Relaxed point defects in MgHg2CdTe4 (I-42m)

Each is one defect in a periodic cell, named by the atoms that it adds and removes. Nearby atoms may have rearranged, and its site needn't be the most stable one. Unless it was free, the lattice is the bulk crystal's, which may come from another functional.

One interstitial Fe atom (Cd6FeHg12Mg6Te24, charge +2, atomic moments summing to 3.7 μB), relaxed in r2SCAN+rVV10:
49
Lattice="3.2563 -9.7689 -6.4768 3.2563 9.7689 -6.4768 9.7689 -3.2563 6.4768" pbc="T T T"
Hg 9.732 -0.048 -9.78
Hg 6.56 -3.26 -9.722
Hg 6.569 3.234 -9.634
Te 4.902 -4.831 -8.059
Te 8.165 -1.642 -8.076
Te 4.876 1.651 -8.043
Cd 6.487 -6.524 -6.466
Mg 9.795 -3.219 -6.507
Cd 6.558 0.021 -6.5
Cd 13.011 -0.005 -6.46
Mg 3.273 3.236 -6.46
Cd 6.496 6.523 -6.48
Te 4.856 -8.143 -4.878
Te 8.202 -4.87 -4.937
Te 14.714 -4.86 -4.87
Te 11.4 -1.669 -4.873
Te 4.848 -1.612 -4.941
Te 8.163 1.657 -4.889
Te 4.863 4.871 -4.907
Hg 6.361 -3.41 -3.425
Hg 13.107 -3.226 -3.259
Hg 9.777 -0.009 -3.338
Hg 6.531 3.3 -3.289
Hg 9.701 6.545 -3.245
Hg 9.618 -6.361 -3.048
Hg 3.421 -0.176 -3.027
Te 11.364 -11.427 -1.595
Te 8.111 -8.199 -1.63
Te 11.495 -4.901 -1.615
Te 1.542 -1.61 -1.561
Te 8.148 -1.614 -1.577
Te 11.391 1.602 -1.57
Te 4.916 1.68 -1.614
Te 8.108 4.911 -1.607
Te 4.931 -4.882 -1.549
Mg 12.993 -12.972 0.018
Mg 6.538 -6.575 -0.04
Mg 12.997 -6.563 0.016
Cd 9.764 -3.399 -0.006
Mg 6.484 0.026 -0.025
Fe 9.76 0.01 -0.016
Cd 9.778 3.367 0.01
Te 4.899 -1.602 1.546
Te 11.442 -8.2 1.621
Te 8.036 -4.913 1.594
Te 11.332 -1.597 1.576
Te 8.16 1.6 1.571
Hg 9.912 -6.374 3.023
Hg 9.761 0.014 3.416

One interstitial Fe atom (Cd6FeHg12Mg6Te24, charge +4, atomic moments summing to 3.7 μB), relaxed in r2SCAN+rVV10:
49
Lattice="3.2563 -9.7689 -6.4768 3.2563 9.7689 -6.4768 9.7689 -3.2563 6.4768" pbc="T T T"
Hg 6.799 -3.287 -9.686
Te 4.78 -4.818 -8.196
Te 8.189 -1.554 -8.068
Te 4.917 1.705 -8.03
Mg 16.264 -3.286 -6.453
Mg 9.791 -3.248 -6.547
Cd 6.543 -6.598 -6.4
Mg 3.249 -3.24 -6.372
Cd 6.494 -0.004 -6.441
Te 8.08 -4.759 -4.965
Te 11.331 -1.586 -4.954
Te 4.793 -8.14 -4.884
Te 4.879 -1.633 -4.859
Te 8.155 1.653 -4.917
Te 4.929 4.844 -4.926
Te 14.56 -4.952 -4.737
Hg 6.52 -9.746 -3.323
Hg 9.466 -6.483 -3.304
Hg 9.746 0.047 -3.265
Fe 13.019 -6.514 -3.241
Hg 3.272 -6.439 -3.21
Hg 6.486 -3.223 -3.167
Hg 12.996 -2.917 -3.218
Hg 6.528 3.211 -3.248
Hg 13.049 3.256 -3.192
Hg 3.283 -0.084 -3.139
Te 11.472 -4.96 -1.742
Te 8.101 -8.155 -1.604
Te 4.912 -4.875 -1.581
Te 8.17 -1.586 -1.613
Te 4.908 1.63 -1.593
Te 11.413 1.601 -1.626
Te 8.119 4.893 -1.647
Te 11.324 -11.508 -1.543
Te 1.591 -1.629 -1.541
Cd 9.756 3.245 -0.128
Cd 9.792 -9.721 0.003
Mg 6.51 -6.511 -0.017
Cd 3.313 -3.215 0.023
Mg 6.542 0.016 -0.023
Mg 13.013 0.042 -0.005
Cd 9.7 -3.199 0.073
Te 11.4 -8.116 1.611
Te 8.17 -4.955 1.571
Te 11.529 -1.701 1.562
Te 4.963 -1.575 1.591
Te 8.235 1.657 1.753
Hg 6.51 -3.329 3.164
Hg 9.818 -0.407 3.297

One interstitial Fe atom (Cd6FeHg12Mg6Te24, atomic moments summing to 2.2 μB), relaxed in r2SCAN+rVV10:
49
Lattice="3.2563 -9.7689 -6.4768 3.2563 9.7689 -6.4768 9.7689 -3.2563 6.4768" pbc="T T T"
Hg 6.53 -3.265 -9.701
Te 4.817 -4.897 -8.19
Te 8.21 -1.647 -8.111
Te 4.915 1.633 -8.102
Cd 6.442 -6.512 -6.553
Mg 9.797 -3.275 -6.521
Cd 6.554 -0.02 -6.505
Mg 3.355 3.282 -6.522
Mg 3.299 9.68 -6.427
Cd 12.921 0.138 -6.307
Te 8.131 -4.883 -4.986
Te 4.865 -1.705 -4.999
Te 4.846 -8.133 -4.892
Te 14.65 -4.917 -4.878
Te 11.339 -1.668 -4.861
Te 8.178 1.635 -4.904
Te 4.92 4.95 -4.938
Hg 3.267 -0.073 -3.357
Hg 6.497 -9.693 -3.253
Hg 9.682 -6.47 -3.256
Hg 6.52 -3.274 -3.339
Hg 6.527 3.289 -3.329
Hg 3.268 -6.476 -3.239
Hg 13.041 -3.255 -3.244
Hg 9.749 -0.016 -3.216
Hg 13.041 3.299 -3.141
Hg 9.797 6.45 -3.021
Te 4.796 1.695 -1.78
Te 8.092 -8.08 -1.561
Te 4.954 -4.882 -1.608
Te 11.378 -4.901 -1.648
Te 1.698 -1.59 -1.559
Te 8.076 -1.634 -1.64
Te 11.42 1.584 -1.578
Te 8.128 4.775 -1.532
Te 11.477 -11.269 -1.235
Mg 6.415 0.101 -0.269
Mg 12.981 -6.555 -0.101
Mg 6.527 -6.469 0.04
Cd 9.709 -3.285 -0.022
Cd 3.411 -3.209 0.028
Cd 9.761 3.109 0.099
Te 11.513 -1.678 1.424
Te 4.993 -1.385 1.549
Te 8.149 -4.915 1.647
Te 7.906 1.517 1.568
Te 11.428 -8.043 1.657
Fe 7.28 -0.869 2.925
Hg 9.858 -0.182 3.13

One interstitial Fe atom (Cd6FeHg12Mg6Te24, charge +1, atomic moments summing to 2.9 μB), relaxed in r2SCAN+rVV10:
49
Lattice="3.2563 -9.7689 -6.4768 3.2563 9.7689 -6.4768 9.7689 -3.2563 6.4768" pbc="T T T"
Mg 6.501 -0.018 -12.912
Hg 6.554 -3.272 -9.716
Hg 9.724 -0.031 -9.696
Hg 6.575 3.239 -9.636
Te 4.907 -4.848 -8.038
Te 8.139 -1.65 -8.034
Te 4.864 1.686 -8.023
Cd 6.506 -6.545 -6.46
Mg 3.26 -3.267 -6.477
Mg 9.782 -3.238 -6.482
Cd 6.507 0.011 -6.47
Cd 12.991 -0.016 -6.449
Mg 3.273 3.266 -6.406
Te 4.861 -8.167 -4.865
Te 8.218 -4.914 -4.919
Te 4.801 -1.584 -4.891
Te 8.17 1.658 -4.905
Te 4.911 4.866 -4.861
Te 14.683 -4.836 -4.798
Te 11.362 -1.651 -4.845
Hg 6.408 -3.361 -3.477
Hg 9.749 0.014 -3.286
Hg 9.805 -6.533 -3.235
Hg 13.042 -3.205 -3.184
Hg 3.199 0.05 -3.2
Hg 6.552 3.256 -3.231
Hg 9.736 6.529 -3.209
Te 8.156 -8.162 -1.634
Te 4.962 -4.877 -1.584
Te 11.435 -4.916 -1.598
Te 1.599 -1.615 -1.564
Te 4.899 1.63 -1.608
Te 8.125 4.9 -1.567
Te 11.383 -11.452 -1.535
Te 7.979 -1.733 -1.497
Te 11.548 1.734 -1.52
Fe 9.661 0.109 -0.644
Mg 6.554 -6.558 -0.048
Cd 3.275 -3.27 -0.005
Cd 9.758 -3.348 0.026
Mg 6.417 -0.008 0.025
Cd 9.822 3.356 0.034
Te 8.218 1.517 1.517
Te 11.479 -8.201 1.579
Te 8.06 -4.922 1.612
Te 4.866 -1.622 1.628
Te 11.32 -1.565 1.582
Hg 9.969 -6.375 3.008
Hg 9.744 0.004 3.417

One interstitial Fe atom (Cd6FeHg12Mg6Te24, charge +3, atomic moments summing to 4.4 μB), relaxed in r2SCAN+rVV10:
49
Lattice="3.2563 -9.7689 -6.4768 3.2563 9.7689 -6.4768 9.7689 -3.2563 6.4768" pbc="T T T"
Hg 6.56 -3.234 -9.751
Hg 9.715 -0.054 -9.789
Hg 6.606 3.221 -9.595
Te 8.156 -1.645 -8.087
Te 4.875 1.626 -8.074
Te 4.93 -4.791 -8.04
Mg 9.788 -3.218 -6.529
Mg 16.24 -3.194 -6.453
Cd 6.553 0.014 -6.519
Cd 13.027 -0.004 -6.458
Mg 3.34 3.243 -6.488
Cd 6.489 6.521 -6.486
Cd 6.475 -6.523 -6.448
Te 4.85 -8.142 -4.875
Te 8.234 -4.887 -4.94
Te 14.697 -4.871 -4.892
Te 11.401 -1.681 -4.897
Te 4.848 -1.603 -4.936
Te 8.151 1.662 -4.914
Te 4.865 4.88 -4.908
Hg 6.307 -3.492 -3.507
Hg 9.765 -0.017 -3.419
Hg 13.093 -3.24 -3.291
Hg 6.535 3.297 -3.318
Hg 9.69 6.536 -3.255
Hg 9.567 -6.297 -2.945
Hg 3.482 -0.259 -2.93
Te 11.348 -11.444 -1.601
Te 8.113 -8.225 -1.637
Te 11.504 -4.872 -1.588
Te 1.515 -1.624 -1.551
Te 4.907 1.709 -1.625
Te 8.096 4.907 -1.627
Te 4.951 -4.873 -1.535
Te 8.184 -1.54 -1.525
Te 11.333 1.548 -1.545
Mg 6.559 -6.586 -0.049
Mg 12.986 -6.566 0.035
Cd 9.777 -3.377 0.019
Fe 9.765 0.011 0.015
Mg 6.41 0.054 -0.005
Cd 9.75 3.384 -0.006
Te 11.461 -8.23 1.638
Te 8.039 -4.905 1.585
Te 4.885 -1.611 1.55
Te 11.325 -1.525 1.564
Te 8.204 1.549 1.564
Hg 9.971 -6.332 2.941
Hg 9.784 0.022 3.52
